Relaxed structures from a DFT study of a Si dangling bond (backed by three N) near the interface of Si3N4 on the polar faces of Al0.25Ga0.75N

They can include metastable forms and reference structures, such as a clean host or a free molecule. Learned potentials proposed many of the starting structures, and made any amorphous part.

A reaction's end (Al20Ga55H22N146Si50, charge +1), relaxed in r2SCAN:
293
Lattice="11.4786 0 0 -0.4415 11.4701 0 -0.3003 -0.2072 23.7841" pbc="T T T"
H 7.277 10.312 0.018
N 10.195 1.198 0.467
N 0.042 6.632 0.537
N 9.173 4.41 0.679
N 6.989 1.98 0.771
N 3.832 2.716 0.837
N 0.748 3.522 0.838
N 6.089 5.027 0.766
N 2.126 8.899 0.837
N 10.563 9.681 0.816
N 4.303 11.082 0.779
N 1.636 0.417 0.933
N 3.101 5.806 0.932
N 8.304 7.371 0.917
N 5.244 8.043 0.907
N 7.469 10.422 1.002
Ga 8.737 2.499 1.246
Ga 10.14 7.859 1.334
Al 9.251 10.966 1.315
Ga 6.54 0.281 1.427
Ga 3.355 0.896 1.444
Al 0.406 1.677 1.354
Ga 5.69 3.187 1.402
Ga 10.951 4.872 1.403
Ga 7.834 5.574 1.449
Ga 1.794 7.05 1.375
Al 0.841 10.19 1.412
Ga 2.579 4.102 1.46
Al 4.761 6.27 1.45
Ga 6.986 8.631 1.545
Ga 3.901 9.33 1.497
N 8.791 2.515 3.249
N 9.229 10.938 3.229
N 0.359 1.754 3.267
N 10.965 4.846 3.311
N 10.104 7.843 3.289
N 0.862 10.078 3.32
N 6.529 0.207 3.369
N 3.49 0.956 3.384
N 5.664 3.321 3.355
N 2.576 4.058 3.403
N 7.825 5.548 3.367
N 4.824 6.329 3.369
N 1.737 7.113 3.368
N 6.949 8.614 3.45
N 3.898 9.322 3.419
Ga 1.684 0.446 3.923
Ga 10.099 1.242 3.941
Ga 6.998 2.014 3.934
Al 3.042 5.83 3.928
Ga 10.549 9.65 3.93
Ga 3.903 2.755 3.988
Ga 0.805 3.518 3.965
Ga 9.202 4.287 3.952
Al 6.087 5.058 3.974
Ga -0.031 6.61 3.991
Ga 8.334 7.344 3.977
Al 5.217 8.079 4.014
Al 2.138 8.858 3.996
Ga 7.457 10.435 3.969
Ga 4.345 11.145 4.034
N 1.695 0.461 5.893
N 10.1 1.228 5.892
N 6.99 1.958 5.902
N 3.897 2.752 5.929
N 0.777 3.544 5.919
N 9.254 4.3 5.9
N 6.108 5.044 5.858
N 3 5.845 5.85
N -0.029 6.559 5.941
N 8.338 7.361 5.911
N 5.193 8.13 5.892
N 2.166 8.854 5.897
N 10.539 9.653 5.88
N 7.425 10.456 5.92
N 4.371 11.13 5.985
Al 6.55 0.214 6.53
Ga 8.764 2.5 6.511
Ga 5.671 3.26 6.532
Ga 2.571 4.052 6.521
Al 10.985 4.802 6.52
Ga 7.876 5.558 6.495
Ga 4.776 6.321 6.517
Al 1.723 7.097 6.491
Ga 10.115 7.875 6.53
Ga 6.979 8.644 6.502
Al 3.895 9.366 6.523
Ga 0.834 10.147 6.55
Ga 9.214 10.917 6.54
Ga 3.455 0.965 6.562
Ga 0.387 1.738 6.558
N 6.54 0.215 8.435
N 10.995 4.791 8.417
N 7.831 5.556 8.432
N 1.729 7.098 8.381
N 6.949 8.626 8.448
N 3.925 9.33 8.415
N 3.425 1.003 8.527
N 0.422 1.7 8.531
N 8.761 2.502 8.454
N 5.634 3.284 8.491
N 2.614 4.007 8.483
N 4.83 6.317 8.476
N 10.109 7.912 8.474
N 0.851 10.195 8.525
N 9.216 10.916 8.493
Ga 9.203 4.312 9.024
Al 6.111 5.034 9.043
Ga -0.036 6.603 9.022
Ga 8.318 7.361 9.013
Al 5.226 8.092 9.027
Ga 10.092 1.236 9.107
Ga 6.984 1.998 9.088
Al 3.902 2.759 9.098
Ga 0.845 3.517 9.128
Ga 3.023 5.815 9.083
Ga 2.157 8.858 9.109
Ga 7.432 10.408 9.078
Ga 4.312 11.136 9.059
Al 1.723 0.456 9.171
Ga 10.563 9.694 9.184
N 9.197 4.312 10.95
N 6.133 5.004 10.938
N -0.013 6.643 10.947
N 8.346 7.385 10.927
N 5.217 8.089 10.919
N 3.906 2.768 11.003
N 2.968 5.842 11.033
N 7.436 10.411 11.044
N 4.265 11.051 11.004
N 1.7 0.46 11.11
N 10.074 1.296 11.054
N 7.042 1.98 11.062
N 0.82 3.496 11.13
N 2.183 8.808 11.081
N 10.564 9.758 11.209
Ga 10.97 4.866 11.516
Ga 4.785 6.271 11.542
Ga 6.471 0.166 11.578
Al 8.789 2.578 11.574
Ga 5.677 3.235 11.622
Ga 7.864 5.619 11.57
Ga 10.105 7.903 11.592
Ga 6.987 8.601 11.562
Al 3.931 9.269 11.599
Ga 3.493 0.975 11.698
Al 0.355 1.712 11.657
Al 1.675 7.071 11.668
Ga 9.136 11.027 11.745
Ga 2.603 4.06 11.774
Ga 0.947 10.118 11.862
H 0.226 1.52 13.236
H 3.836 1.162 13.303
N 6.081 -0.016 13.408
N 8.941 2.945 13.383
N 10.796 5.197 13.448
N 5.002 6.104 13.445
N 8.075 5.769 13.492
N 1.402 7.148 13.545
N 10 7.815 13.49
N 6.98 8.283 13.465
N 4.058 8.69 13.555
N 5.569 3.149 13.712
N 2.945 4.271 13.653
N 9.009 0.004 13.806
N 1.576 9.832 13.818
H 6.54 3.388 13.946
H -0.015 4.528 13.862
Si 9.148 4.563 13.925
H 4.268 9.627 13.942
Si 8.405 7.406 13.985
Si 5.48 7.609 14.024
Si -0.205 6.833 14.099
Si 4.551 4.65 14.199
H 0.434 2.647 14.292
Si 2.384 8.345 14.308
Si 5.544 1.332 14.397
H 9.305 10.974 14.353
Si 6.941 11.207 14.472
Si 8.817 1.728 14.564
N 0.544 3.38 15.009
N 7.225 1.393 15.123
Si 2.167 3.892 15.112
Si 0.891 10.598 15.109
N 1.511 0.801 15.375
N 10.664 10.639 15.537
N 9.195 4.321 15.596
N 3.365 2.731 15.702
N 5.684 7.648 15.748
N 8.477 7.866 15.704
N 4.631 0.445 15.764
N 10.075 1.834 15.777
N 6.57 10.196 15.784
N 4.706 4.833 15.936
N -0.372 6.782 15.859
Si 10.606 3.456 16.023
N 2.808 8.054 16.007
Si -0.115 0.806 16.129
Si 3.005 1.174 16.142
H 9.031 5.117 16.196
N 1.948 5.249 16.243
Si 7.026 8.607 16.179
Si 9.834 7.573 16.723
Si 4.363 7.914 16.742
Si 4.534 3.341 16.827
N 1.284 10.018 16.759
Si 5.242 10.87 16.764
H 6.412 2.054 16.909
Si 3.441 5.386 17.044
Si 0.503 5.743 17.004
Si -0.369 10.2 17.155
N 4.278 9.551 17.408
N 11.06 4.216 17.466
Si 2.51 9.158 17.46
N 5.69 2.359 17.57
H 6.794 6.042 17.683
N 2.579 1.351 17.788
N 10.28 8.919 17.796
N -0.152 0.313 17.863
N 9.367 6.461 17.941
N 4.051 6.694 17.95
N 6.833 0.119 18.033
N 3.492 4.002 18.049
N 7.199 8.76 17.992
H 8.132 8.356 18.126
H 2.013 0.62 18.192
N 0.593 6.753 18.436
H 8.773 2.132 18.454
Si 7.908 5.95 18.64
Si 2.665 2.732 18.786
Si 7.377 10.434 18.78
Si 10.066 3.879 18.908
Si 5.882 1.292 19.008
N 9.642 2.203 18.979
N 8.351 4.41 19.195
Si 10.558 6.511 19.223
N 2.103 8.849 19.197
Si 10.374 0.695 19.284
N 8.982 10.678 19.376
Si 10.13 9.304 19.515
Si 4.252 6.248 19.667
Si 6.458 8.1 19.682
N 4.96 -0.068 19.805
N 1.297 3.028 19.823
Si 1.594 7.267 19.797
N 10.921 4.979 19.93
N 3.824 2.296 19.957
N 5.421 4.9 20.011
N 2.549 5.852 20.121
N 7.502 6.856 20.089
N 4.856 7.913 20.142
N 6.393 2.468 20.234
N 9.888 7.777 20.166
N 6.626 9.748 20.162
Si 7.114 4.024 20.305
N 2.134 0.323 20.364
Si 1.715 10.069 20.442
Si 1.117 4.651 20.472
N -0.029 9.893 20.475
Si 4.889 3.372 20.614
Si 3.764 0.747 20.653
Si 4.743 9.761 20.663
Si 1.123 1.6 20.914
N 10.985 0.937 20.999
H -0.387 10.717 20.979
Si 8.7 7.368 21.334
N 0.698 7.366 21.411
H 0.167 8.236 21.384
N 3.124 9.883 21.539
Si 7.243 10.103 21.783
N 8.356 0.284 22.008
N 7.346 4.32 22.033
N 0.768 4.829 22.181
N 9.544 6.031 22.214
N 8.175 8.74 22.157
N 5.516 10.157 22.25
N 4.068 0.949 22.327
N 4.499 3.652 22.264
H 7.556 0.832 22.35
Si 9.801 1.258 22.385
N 1.666 2.3 22.395
N 10.104 3.037 22.374
H 5.473 6.14 22.389
Si -0.162 6.242 22.511
Si 8.955 4.402 22.695
Si 5.76 4.751 22.802
Si 4.04 10.839 22.823
Si 3.418 2.418 22.905
Si 0.367 3.351 22.902
H 1.903 8.672 23.6
H 10.224 9.456 23.576
H 7.94 7.316 23.691
H 4.971 7.891 23.67

A reaction's end (Al20Ga55H22N146Si50, charge +1), relaxed in r2SCAN:
293
Lattice="11.4786 0 0 -0.4415 11.4701 0 -0.3003 -0.2072 23.7841" pbc="T T T"
H 7.233 10.333 0.006
N 10.17 1.205 0.465
N 0.009 6.645 0.543
N 9.146 4.415 0.671
N 6.962 1.985 0.772
N 0.719 3.519 0.837
N 6.054 5.032 0.809
N 2.104 8.903 0.836
N 10.539 9.687 0.811
N 4.285 11.082 0.774
N 1.612 0.422 0.919
N 3.791 2.709 0.854
N 3.076 5.811 0.946
N 8.281 7.375 0.904
N 5.219 8.045 0.913
N 7.447 10.426 0.989
Ga 8.709 2.507 1.248
Ga 10.112 7.87 1.338
Al 9.226 10.97 1.31
Ga 6.518 0.282 1.428
Ga 3.332 0.887 1.449
Al 0.382 1.678 1.357
Ga 5.66 3.184 1.415
Ga 10.922 4.875 1.403
Ga 1.769 7.057 1.382
Al 0.818 10.194 1.406
Ga 2.551 4.106 1.468
Ga 7.812 5.58 1.453
Al 4.731 6.279 1.474
Ga 6.964 8.636 1.537
Ga 3.881 9.335 1.497
N 8.775 2.52 3.247
N 9.212 10.942 3.223
N 0.345 1.756 3.267
N 10.95 4.85 3.309
N 10.087 7.848 3.289
N 0.848 10.083 3.315
N 6.515 0.21 3.368
N 3.474 0.954 3.386
N 5.647 3.321 3.363
N 2.56 4.061 3.409
N 7.812 5.552 3.369
N 4.806 6.334 3.382
N 1.72 7.118 3.372
N 6.935 8.617 3.443
N 3.884 9.325 3.418
Ga 1.669 0.447 3.928
Ga 10.084 1.245 3.939
Ga 6.985 2.015 3.938
Al 3.026 5.834 3.934
Ga 10.535 9.656 3.927
Ga 3.887 2.755 3.993
Ga 0.79 3.52 3.969
Ga 9.188 4.291 3.954
Al 6.074 5.06 3.977
Ga -0.047 6.614 3.992
Ga 8.318 7.348 3.978
Al 5.205 8.085 4.016
Al 2.124 8.863 3.995
Ga 7.444 10.437 3.968
Ga 4.333 11.146 4.036
N 1.69 0.464 5.894
N 10.094 1.232 5.889
N 6.987 1.961 5.903
N 3.892 2.753 5.931
N 0.771 3.547 5.92
N 9.25 4.304 5.9
N 6.104 5.046 5.859
N 2.995 5.847 5.853
N -0.035 6.562 5.94
N 8.332 7.364 5.911
N 5.19 8.135 5.893
N 2.162 8.858 5.895
N 10.533 9.656 5.876
N 7.42 10.459 5.917
N 4.368 11.133 5.984
Al 6.547 0.216 6.532
Ga 8.761 2.503 6.513
Ga 5.669 3.263 6.534
Ga 2.567 4.054 6.524
Al 10.981 4.806 6.523
Ga 7.872 5.561 6.497
Ga 4.774 6.324 6.517
Al 1.719 7.101 6.49
Ga 10.11 7.879 6.529
Ga 6.976 8.648 6.505
Al 3.893 9.37 6.524
Ga 0.829 10.149 6.548
Ga 9.209 10.921 6.539
Ga 3.453 0.966 6.563
Ga 0.382 1.742 6.559
N 6.547 0.22 8.435
N 11 4.794 8.419
N 7.837 5.557 8.432
N 1.736 7.101 8.377
N 6.956 8.63 8.448
N 3.933 9.334 8.413
N 3.433 1.003 8.524
N 0.427 1.704 8.529
N 8.768 2.506 8.453
N 5.644 3.287 8.491
N 2.622 4.01 8.483
N 4.839 6.32 8.475
N 10.113 7.916 8.47
N 0.855 10.196 8.519
N 9.221 10.921 8.491
Ga 9.207 4.315 9.028
Al 6.119 5.036 9.049
Ga -0.029 6.609 9.017
Ga 8.323 7.362 9.014
Al 5.234 8.095 9.026
Ga 10.098 1.242 9.108
Ga 6.995 2.001 9.091
Al 3.912 2.758 9.095
Ga 0.854 3.521 9.129
Ga 3.034 5.82 9.081
Ga 2.164 8.862 9.104
Ga 7.439 10.413 9.081
Ga 4.322 11.139 9.065
Al 1.73 0.458 9.163
Ga 10.568 9.698 9.18
N 6.149 5.005 10.945
N 0.002 6.652 10.94
N 8.359 7.38 10.926
N 5.232 8.092 10.914
N 3.929 2.762 10.992
N 9.211 4.316 10.953
N 2.989 5.85 11.029
N 7.453 10.416 11.045
N 4.287 11.055 11.01
N 1.71 0.459 11.09
N 10.089 1.304 11.055
N 7.066 1.983 11.066
N 0.843 3.501 11.134
N 2.2 8.812 11.071
N 10.578 9.761 11.2
Ga 10.987 4.875 11.505
Ga 6.489 0.171 11.59
Al 0.375 1.709 11.645
Al 8.81 2.586 11.586
Ga 5.693 3.23 11.616
Ga 7.88 5.619 11.589
Ga 4.806 6.28 11.551
Ga 10.115 7.908 11.587
Ga 7.004 8.603 11.558
Al 3.948 9.273 11.595
Ga 3.499 0.973 11.707
Al 1.693 7.077 11.658
Ga 9.155 11.031 11.743
Ga 2.642 4.063 11.759
Ga 0.964 10.122 11.847
H 0.251 1.49 13.223
H 3.761 1.137 13.287
N 6.137 0.022 13.43
N 8.979 2.959 13.403
N 10.821 5.222 13.429
N 8.101 5.77 13.515
N 5.058 6.126 13.451
N 1.426 7.157 13.533
N 10.011 7.833 13.485
N 7.009 8.302 13.452
N 4.086 8.703 13.55
N 3.054 4.272 13.62
N 5.641 3.144 13.722
N 9.057 0.012 13.81
H 0.032 4.561 13.822
N 1.609 9.836 13.797
H 6.622 3.379 13.915
Si 9.195 4.582 13.947
H 4.285 9.64 13.938
Si 8.417 7.421 13.996
Si 5.518 7.638 14.037
Si -0.187 6.857 14.079
H 0.549 2.653 14.175
Si 4.642 4.662 14.196
Si 2.414 8.35 14.298
H 9.36 10.974 14.343
Si 5.652 1.358 14.444
Si 6.996 11.192 14.493
Si 8.885 1.728 14.572
N 0.647 3.397 14.884
Si 2.255 3.918 15.059
Si 0.925 10.594 15.089
N 7.307 1.394 15.165
N 1.559 0.795 15.376
N 10.694 10.635 15.499
N 9.338 4.339 15.62
N 3.409 2.741 15.698
N 8.482 7.847 15.707
N 4.695 0.476 15.776
N 10.171 1.856 15.773
N -0.339 6.799 15.838
N 5.704 7.671 15.754
N 6.622 10.188 15.803
Si 10.765 3.468 15.943
N 4.794 4.822 15.944
N 2.835 8.07 15.998
Si -0.061 0.778 16.123
Si 3.059 1.179 16.122
N 2.071 5.318 16.148
H 9.204 5.111 16.262
Si 7.06 8.591 16.291
Si 9.818 7.538 16.725
Si 4.391 7.95 16.748
N 1.287 10.003 16.733
Si 4.578 3.338 16.827
Si 5.291 10.874 16.782
H 6.437 2.045 16.922
Si 0.638 5.819 16.921
Si 3.524 5.403 17.02
Si -0.367 10.149 17.113
N -0.089 4.186 17.352
Si 2.523 9.173 17.437
N 4.259 9.592 17.402
N 5.736 2.38 17.593
H 6.797 6.116 17.612
N -0.135 0.253 17.844
N 2.619 1.351 17.782
N 10.287 8.878 17.764
H 9.494 2.242 17.93
N 9.396 6.329 17.88
N 6.868 0.134 18.047
N 3.503 4.006 18.033
N 4.071 6.712 17.956
N 7.09 8.766 18.008
H 2.091 0.597 18.197
N 0.615 6.757 18.394
H 8.185 3.642 18.583
Si 7.889 5.985 18.589
Si 2.653 2.746 18.745
Si 7.372 10.358 18.731
N 9.927 2.267 18.856
Si 11.065 3.579 18.908
Si 5.944 1.297 19.021
Si 10.561 6.427 19.146
N 8.081 4.419 19.216
N 2.097 8.856 19.178
Si 10.389 0.638 19.261
N 8.98 10.648 19.348
Si 10.101 9.247 19.465
Si 6.487 8.129 19.564
N 1.136 3.049 19.717
Si 4.244 6.332 19.694
N 4.951 0.016 19.803
Si 1.56 7.296 19.773
N -0.435 4.963 19.9
N 3.568 2.391 20.114
N 5.286 4.952 20.104
N 7.477 6.837 20.065
N 9.898 7.698 20.102
N 4.878 7.954 20.131
N 2.545 5.899 20.152
N 6.614 9.767 20.161
N 6.236 2.535 20.26
N 2.103 0.304 20.354
Si 6.907 4.138 20.373
N -0.051 9.854 20.44
Si 1.7 10.051 20.431
Si 1.196 4.772 20.576
Si 3.725 0.775 20.662
Si 4.743 3.408 20.661
Si 4.77 9.769 20.65
Si 1.086 1.543 20.936
N 10.946 0.927 20.992
H -0.433 10.631 20.989
Si 8.693 7.351 21.278
N 0.68 7.374 21.413
H 0.119 8.225 21.359
N 3.128 9.901 21.512
Si 7.251 10.094 21.758
N 8.34 0.29 21.999
N 7.271 4.375 22.073
N 8.217 8.742 22.112
N 0.774 4.852 22.244
N 9.536 6.01 22.18
N 4.025 0.951 22.339
N 4.431 3.678 22.327
N 5.518 10.17 22.25
H 7.536 0.81 22.376
Si 9.769 1.259 22.389
N 1.622 2.326 22.357
N 10.073 3.043 22.363
H 5.384 6.165 22.452
Si -0.191 6.262 22.526
Si 8.911 4.41 22.683
Si 4.034 10.841 22.814
Si 3.381 2.416 22.926
Si 0.321 3.355 22.905
Si 5.691 4.779 22.856
H 1.881 8.671 23.599
H 10.187 9.451 23.571
H 7.928 7.313 23.676
H 4.941 7.883 23.676

A reaction's end (Al20Ga55H22N146Si50, charge +1), relaxed in r2SCAN:
293
Lattice="11.4786 0 0 -0.4415 11.4701 0 -0.3003 -0.2072 23.7841" pbc="T T T"
H 7.276 10.317 0.016
N 10.197 1.204 0.468
N 0.043 6.637 0.533
N 9.175 4.413 0.68
N 6.991 1.984 0.769
N 3.834 2.722 0.828
N 0.751 3.525 0.836
N 6.089 5.03 0.766
N 2.127 8.903 0.837
N 10.565 9.686 0.816
N 4.304 11.086 0.776
N 1.637 0.422 0.931
N 3.102 5.81 0.929
N 8.305 7.374 0.919
N 5.245 8.047 0.906
N 7.47 10.425 1
Ga 8.738 2.5 1.249
Ga 10.141 7.865 1.335
Al 9.251 10.971 1.314
Ga 6.539 0.283 1.425
Ga 3.357 0.9 1.439
Al 0.407 1.681 1.355
Ga 5.69 3.188 1.401
Ga 10.954 4.875 1.404
Ga 1.796 7.054 1.375
Al 0.843 10.195 1.412
Ga 2.583 4.105 1.457
Ga 7.835 5.576 1.451
Al 4.761 6.275 1.451
Ga 6.986 8.636 1.545
Ga 3.903 9.335 1.496
N 8.791 2.518 3.249
N 9.23 10.941 3.228
N 0.36 1.758 3.267
N 10.967 4.85 3.31
N 10.105 7.846 3.289
N 0.864 10.082 3.32
N 6.53 0.211 3.368
N 3.492 0.96 3.381
N 5.664 3.324 3.353
N 2.578 4.062 3.4
N 7.826 5.55 3.368
N 4.824 6.332 3.368
N 1.738 7.116 3.367
N 6.95 8.617 3.449
N 3.899 9.325 3.418
Ga 1.686 0.449 3.923
Ga 10.1 1.245 3.942
Ga 6.999 2.017 3.935
Al 3.043 5.833 3.929
Ga 10.55 9.654 3.93
Ga 3.904 2.758 3.988
Ga 0.807 3.521 3.966
Ga 9.204 4.29 3.953
Al 6.088 5.06 3.974
Ga -0.03 6.613 3.992
Ga 8.335 7.347 3.978
Al 5.218 8.082 4.014
Al 2.139 8.861 3.995
Ga 7.458 10.438 3.969
Ga 4.346 11.148 4.033
N 1.696 0.464 5.893
N 10.101 1.231 5.893
N 6.991 1.961 5.902
N 3.898 2.754 5.929
N 0.778 3.547 5.919
N 9.256 4.303 5.9
N 6.109 5.046 5.858
N 3.001 5.848 5.851
N -0.028 6.562 5.941
N 8.339 7.363 5.912
N 5.194 8.133 5.892
N 2.166 8.856 5.897
N 10.54 9.655 5.88
N 7.425 10.459 5.92
N 4.372 11.133 5.984
Al 6.55 0.216 6.531
Ga 8.765 2.502 6.513
Ga 5.672 3.263 6.534
Ga 2.572 4.055 6.523
Al 10.986 4.805 6.522
Ga 7.877 5.561 6.497
Ga 4.777 6.323 6.518
Al 1.724 7.099 6.493
Ga 10.116 7.877 6.531
Ga 6.979 8.646 6.503
Al 3.896 9.369 6.523
Ga 9.215 10.92 6.541
Ga 3.456 0.968 6.562
Ga 0.388 1.741 6.559
Ga 0.835 10.149 6.55
N 6.541 0.217 8.435
N 10.995 4.794 8.419
N 7.831 5.557 8.433
N 1.73 7.1 8.383
N 6.949 8.627 8.448
N 3.926 9.332 8.414
N 3.426 1.005 8.527
N 0.423 1.703 8.532
N 8.762 2.505 8.455
N 5.635 3.286 8.492
N 2.615 4.01 8.485
N 4.831 6.319 8.477
N 10.11 7.914 8.474
N 0.852 10.196 8.526
N 9.217 10.918 8.493
Ga 9.203 4.314 9.027
Al 6.111 5.036 9.047
Ga -0.035 6.606 9.025
Ga 8.319 7.363 9.014
Al 5.226 8.093 9.029
Ga 10.092 1.239 9.108
Ga 6.985 2 9.089
Al 3.903 2.76 9.099
Ga 0.846 3.52 9.13
Ga 3.025 5.818 9.088
Ga 2.158 8.86 9.112
Ga 7.433 10.409 9.079
Ga 4.313 11.137 9.06
Al 1.724 0.458 9.171
Ga 10.564 9.696 9.185
N 6.132 5.005 10.942
N 8.347 7.384 10.927
N 5.215 8.089 10.919
N 3.907 2.768 11.003
N 9.197 4.314 10.953
N 2.969 5.845 11.038
N -0.014 6.647 10.951
N 7.437 10.411 11.042
N 4.266 11.051 11.004
N 1.699 0.461 11.108
N 10.075 1.299 11.055
N 7.044 1.98 11.064
N 0.822 3.499 11.133
N 2.185 8.808 11.083
N 10.565 9.758 11.209
Ga 10.97 4.87 11.519
Ga 6.472 0.165 11.58
Al 8.79 2.58 11.577
Ga 5.677 3.233 11.622
Ga 7.864 5.622 11.576
Ga 4.787 6.274 11.552
Ga 10.102 7.906 11.598
Ga 6.987 8.6 11.561
Al 3.933 9.27 11.605
Ga 3.492 0.975 11.702
Al 0.356 1.713 11.656
Al 1.674 7.073 11.673
Ga 9.136 11.028 11.746
Ga 2.607 4.061 11.774
Ga 0.948 10.12 11.862
H 0.226 1.52 13.235
H 3.816 1.154 13.3
N 6.087 -0.019 13.409
N 8.939 2.947 13.389
N 10.792 5.205 13.45
N 8.072 5.771 13.498
N 5.011 6.106 13.456
N 9.992 7.823 13.498
N 6.98 8.286 13.456
N 1.397 7.149 13.55
N 4.061 8.688 13.566
N 5.577 3.143 13.715
N 2.959 4.273 13.653
N 9.015 0 13.802
N 1.579 9.83 13.818
H 6.551 3.379 13.939
H -0.015 4.538 13.862
Si 9.147 4.566 13.928
H 4.267 9.627 13.95
Si 8.395 7.413 13.995
Si 5.491 7.613 14.038
Si -0.213 6.842 14.104
Si 4.565 4.646 14.201
H 0.441 2.651 14.28
Si 2.385 8.342 14.314
H 9.313 10.97 14.348
Si 5.564 1.327 14.405
Si 6.948 11.187 14.473
Si 8.822 1.719 14.56
N 0.551 3.385 14.996
N 7.235 1.383 15.125
Si 2.172 3.894 15.105
Si 0.888 10.6 15.104
N 1.51 0.803 15.37
N 10.662 10.638 15.535
N 9.204 4.329 15.603
N 3.361 2.731 15.7
N 8.457 7.844 15.718
N 4.641 0.454 15.763
N 10.081 1.836 15.772
N 5.698 7.637 15.764
N 6.58 10.181 15.783
N 4.73 4.82 15.947
N -0.383 6.793 15.867
Si 10.616 3.454 16.012
N 2.805 8.041 16.013
Si -0.115 0.803 16.128
Si 3.008 1.169 16.134
H 9.098 5.144 16.19
N 1.962 5.254 16.236
Si 7.032 8.605 16.278
Si 9.816 7.602 16.732
Si 4.369 7.931 16.745
Si 4.529 3.324 16.829
N 1.282 10.024 16.751
Si 5.256 10.867 16.766
H 6.413 2.049 16.904
Si 3.454 5.384 17.046
Si 0.516 5.755 16.988
Si -0.366 10.2 17.153
H 6.916 6.095 17.261
Si 2.508 9.169 17.448
N 4.247 9.572 17.387
N 11.083 4.213 17.455
N 5.701 2.361 17.574
N 2.584 1.348 17.784
H 6.556 5.61 17.759
N 10.301 8.912 17.795
N -0.153 0.312 17.861
N 9.395 6.436 17.928
N 4.089 6.686 17.947
N 6.85 0.113 18.023
N 3.49 3.996 18.047
N 7.079 8.744 18.003
H 2.031 0.609 18.193
H 8.781 2.14 18.442
N 0.621 6.752 18.428
Si 7.369 10.357 18.728
Si 2.657 2.729 18.784
Si 8.078 6 18.815
Si 10.121 3.861 18.897
Si 5.913 1.267 19
N 9.647 2.203 18.972
N 8.364 4.417 19.218
Si 10.61 6.52 19.232
N 2.107 8.851 19.189
Si 10.361 0.678 19.279
N 8.971 10.666 19.358
Si 10.101 9.298 19.495
Si 6.468 8.152 19.568
Si 4.268 6.28 19.677
N 4.966 -0.06 19.802
N 1.278 3.028 19.812
Si 1.615 7.273 19.794
N 10.938 4.98 19.925
N 3.792 2.308 19.978
N 5.434 4.9 19.985
N 2.567 5.859 20.126
N 7.454 6.871 20.108
N 4.876 7.927 20.131
N 6.389 2.468 20.223
N 9.874 7.761 20.157
N 6.631 9.762 20.167
Si 7.104 4.016 20.319
N 2.131 0.319 20.361
Si 1.711 10.066 20.436
Si 1.134 4.651 20.477
N -0.038 9.879 20.456
Si 3.763 0.746 20.649
Si 4.88 3.374 20.598
Si 4.761 9.752 20.661
Si 1.117 1.595 20.909
N 10.978 0.933 20.995
H -0.399 10.692 20.974
N 0.692 7.362 21.393
Si 8.707 7.387 21.356
H 0.166 8.236 21.362
N 3.128 9.884 21.531
Si 7.246 10.112 21.77
N 8.358 0.292 22.012
N 7.348 4.317 22.036
N 0.773 4.832 22.182
N 9.543 6.032 22.21
N 8.194 8.759 22.166
N 4.069 0.949 22.324
N 4.503 3.659 22.253
N 5.521 10.157 22.254
H 7.561 0.83 22.377
Si 9.802 1.258 22.383
N 1.665 2.303 22.387
N 10.107 3.041 22.371
H 5.482 6.138 22.377
Si -0.158 6.244 22.509
Si 8.958 4.4 22.699
Si 5.76 4.751 22.805
Si 4.043 10.838 22.817
Si 3.42 2.42 22.895
Si 0.369 3.352 22.901
H 1.905 8.679 23.6
H 10.223 9.46 23.576
H 7.938 7.317 23.693
H 4.972 7.897 23.669
